Relaxed structures: Pa-3 SrN2O6(100) on R-3m Ba2NF(10-14)

1 cell of SrN2O6(100) on 2 of Ba2NF(10-14), with [001] along [1-210]; the film is strained by +4.3% and +3.5% in the plane and +0.7% along its normal. The learned potential PET-MAD placed the film on the substrate, for up to three pairs of terminations. DFT then relaxed up to 6 Å on each side of the interface, with the rest of the substrate held and the rest of the film rigid, and the same atoms of each slab alone.

The interface (32 Ba, 16 F, 36 N, 60 O and 10 Sr atoms), relaxed in r2SCAN+rVV10:
154
Lattice="7.9535 0 0 0 8.0153 0 0 0 56" pbc="T T F"
Ba 0.005 0.511 7.297
Ba 3.982 0.511 7.297
Ba 3.97 4.147 7.523
Ba 7.947 4.147 7.523
F 2.002 6.34 7.484
F 5.978 6.34 7.484
N 1.993 2.205 7.645
N 5.97 2.205 7.645
F 0.005 0.23 10.092
F 3.982 0.23 10.092
Ba 1.984 2.364 10.187
Ba 5.961 2.364 10.187
N 0 4.272 10.207
N 3.976 4.272 10.207
Ba 1.987 6.12 10.311
Ba 5.963 6.12 10.311
Ba 0 4.276 13.01
Ba 3.977 4.276 13.01
F 1.988 2.158 13.091
F 5.965 2.158 13.091
N 1.988 6.165 13.091
N 5.965 6.165 13.091
Ba 0 0.039 13.171
Ba 3.977 0.039 13.171
Ba 1.988 6.249 15.833
Ba 5.965 6.249 15.833
N 0 0.123 15.913
N 3.977 0.123 15.913
F 0 4.131 15.913
F 3.977 4.131 15.913
Ba 1.988 2.012 15.994
Ba 5.965 2.012 15.994
Ba 0 0.207 18.656
Ba 3.977 0.207 18.656
N 1.988 2.096 18.736
N 5.965 2.096 18.736
F 1.988 6.104 18.736
F 5.965 6.104 18.736
Ba 0 3.985 18.816
Ba 3.977 3.985 18.816
Ba 1.988 2.18 21.478
Ba 5.965 2.18 21.478
F 0 0.061 21.559
F 3.977 0.061 21.559
N 0 4.069 21.559
N 3.977 4.069 21.559
Ba 1.988 5.958 21.639
Ba 5.965 5.958 21.639
Ba 3.98 4.173 24.349
Ba 7.947 4.164 24.345
N 1.986 6.024 24.433
N 5.981 6.021 24.366
F 2.004 2.049 24.527
Ba 3.978 7.951 24.469
Ba 7.947 7.955 24.479
F 5.956 2.055 24.555
N 4.013 0.023 26.995
N 0.005 0.076 27.011
F 0.057 3.893 26.992
F 4.01 3.971 27.004
Ba 1.975 6.13 27.173
Ba 5.946 1.85 27.324
Ba 5.972 6.155 27.264
Ba 1.992 1.837 27.393
O 6.146 3.706 29.545
O 2.134 4.08 29.568
O 3.487 2.363 29.807
O 7.463 5.447 29.761
N 3.073 3.496 30.179
N 7.057 4.328 30.165
O 7.548 3.819 31.212
O 3.592 4.046 31.184
O 7.791 0.129 31.399
O 3.763 7.713 31.385
Sr 5.483 1.96 31.57
Sr 1.482 5.867 31.557
N 4.264 7.165 32.4
N 0.288 0.632 32.461
O 3.737 6.151 32.913
O 5.308 7.647 32.912
O 1.308 0.129 33.008
O 7.689 1.637 32.978
O 3.723 2.178 33.531
O 5.316 3.665 33.505
O 1.326 4.161 33.512
O 7.682 5.639 33.578
N 4.245 3.226 34.012
N 0.248 4.576 34.024
O 3.712 3.811 34.972
O 7.674 3.957 34.966
Sr 1.51 1.921 35.081
Sr 5.471 5.923 35.075
O 6.995 0.038 35.206
O 3.299 7.563 35.218
N 6.7 0.685 36.242
N 2.716 7.184 36.274
O 7.514 1.533 36.688
O 5.592 0.515 36.826
O 3.068 6.102 36.763
O 1.834 7.897 36.805
O 3.086 2.099 37.233
O 1.846 3.864 37.232
O 5.605 4.536 37.191
O 7.525 5.53 37.326
N 2.734 3.166 37.762
N 6.714 4.688 37.777
O 3.297 3.554 38.821
O 6.992 4.035 38.817
Sr 5.477 1.906 38.943
Sr 1.51 5.92 38.942
O 7.65 0.281 39.068
O 3.969 7.791 39.056
N 0.276 0.649 40.129
N 4.231 7.127 40.103
O 3.447 6.274 40.572
O 7.889 1.715 40.668
O 5.337 7.304 40.677
O 1.164 7.962 40.653
O 5.37 3.311 41.048
O 1.15 3.981 41.114
O 7.884 5.73 41.084
O 3.455 2.295 41.2
N 4.265 3.147 41.644
N 0.255 4.664 41.641
O 3.963 3.783 42.682
O 7.641 4.275 42.698
Sr 1.51 1.921 42.816
Sr 5.471 5.923 42.81
O 6.995 0.038 42.941
O 3.299 7.563 42.953
N 6.56 0.66 43.924
N 2.703 7.091 43.933
O 7.128 1.703 44.322
O 1.636 7.615 44.337
O 5.54 0.244 44.524
O 3.173 6.092 44.522
O 3.247 2.241 44.924
O 1.605 3.649 44.913
O 5.602 4.196 45.019
O 7.135 5.717 45.033
N 2.632 3.189 45.471
N 6.606 4.715 45.562
Sr 5.418 1.881 46.517
O 3.039 3.671 46.546
Sr 1.367 6.096 46.511
O 7.076 4.228 46.615
O 7.447 0.036 46.676
O 3.269 0.052 46.741
N 3.848 7.479 47.713
N 7.83 0.437 47.831
O 3.437 6.367 48.079
O 4.816 0.024 48.251
O 7.369 1.498 48.275
O 0.697 7.76 48.451

The strained slab of Pa-3 SrN2O6(100) alone (20 N, 60 O and 10 Sr atoms), relaxed in r2SCAN+rVV10:
90
Lattice="7.9535 0 0 0 8.0153 0 0 0 32" pbc="T T F"
O 6.043 3.725 6.646
O 2.029 3.868 6.65
O 3.437 2.213 6.82
O 7.417 5.398 6.836
N 2.971 3.29 7.222
N 6.963 4.315 7.235
O 3.471 3.824 8.268
O 7.449 3.784 8.289
O 3.737 7.59 8.37
O 7.792 8.005 8.438
Sr 5.456 1.914 8.465
Sr 1.484 5.697 8.476
N 4.25 7.069 9.384
N 0.284 0.512 9.479
O 3.74 6.05 9.905
O 5.281 7.569 9.901
O 1.299 0.03 10.043
O 7.676 1.513 9.978
O 5.298 3.555 10.51
O 1.29 4.088 10.54
O 3.727 2.061 10.571
O 7.668 5.576 10.599
N 4.242 3.111 11.024
N 0.222 4.516 11.041
O 3.71 3.709 11.977
O 7.632 3.889 11.969
Sr 1.474 1.843 12.066
Sr 5.436 5.845 12.059
O 3.263 7.485 12.203
O 6.96 7.976 12.191
N 6.665 0.607 13.227
N 2.68 7.106 13.258
O 7.479 1.455 13.672
O 3.032 6.024 13.747
O 5.557 0.437 13.811
O 1.799 7.819 13.79
O 3.051 2.021 14.218
O 1.811 3.786 14.217
O 5.569 4.458 14.176
O 7.49 5.452 14.311
N 2.699 3.087 14.747
N 6.679 4.609 14.761
O 3.262 3.476 15.806
O 6.957 3.956 15.801
Sr 5.442 1.828 15.928
Sr 1.475 5.842 15.927
O 3.934 7.713 16.04
O 7.614 0.203 16.053
N 0.241 0.571 17.114
N 4.195 7.049 17.087
O 3.412 6.196 17.557
O 1.129 7.884 17.637
O 7.854 1.637 17.652
O 5.302 7.226 17.662
O 5.334 3.233 18.033
O 1.115 3.903 18.098
O 7.848 5.652 18.069
O 3.419 2.217 18.184
N 4.23 3.068 18.628
N 0.22 4.585 18.625
O 3.928 3.705 19.666
O 7.606 4.197 19.682
Sr 1.474 1.843 19.801
Sr 5.436 5.845 19.795
O 3.263 7.485 19.938
O 6.96 7.976 19.926
N 6.524 0.582 20.909
N 2.668 7.013 20.918
O 7.093 1.625 21.306
O 1.6 7.537 21.321
O 5.504 0.166 21.508
O 3.137 6.014 21.506
O 3.211 2.163 21.909
O 1.57 3.571 21.898
O 5.566 4.118 22.004
O 7.1 5.638 22.018
N 2.596 3.111 22.456
N 6.571 4.637 22.546
Sr 5.383 1.803 23.502
O 3.003 3.593 23.531
Sr 1.331 6.018 23.496
O 7.041 4.15 23.6
O 3.234 7.989 23.725
O 7.412 7.973 23.661
N 3.812 7.401 24.698
N 7.795 0.359 24.816
O 3.402 6.289 25.064
O 4.78 7.961 25.235
O 7.333 1.42 25.259
O 0.662 7.682 25.435
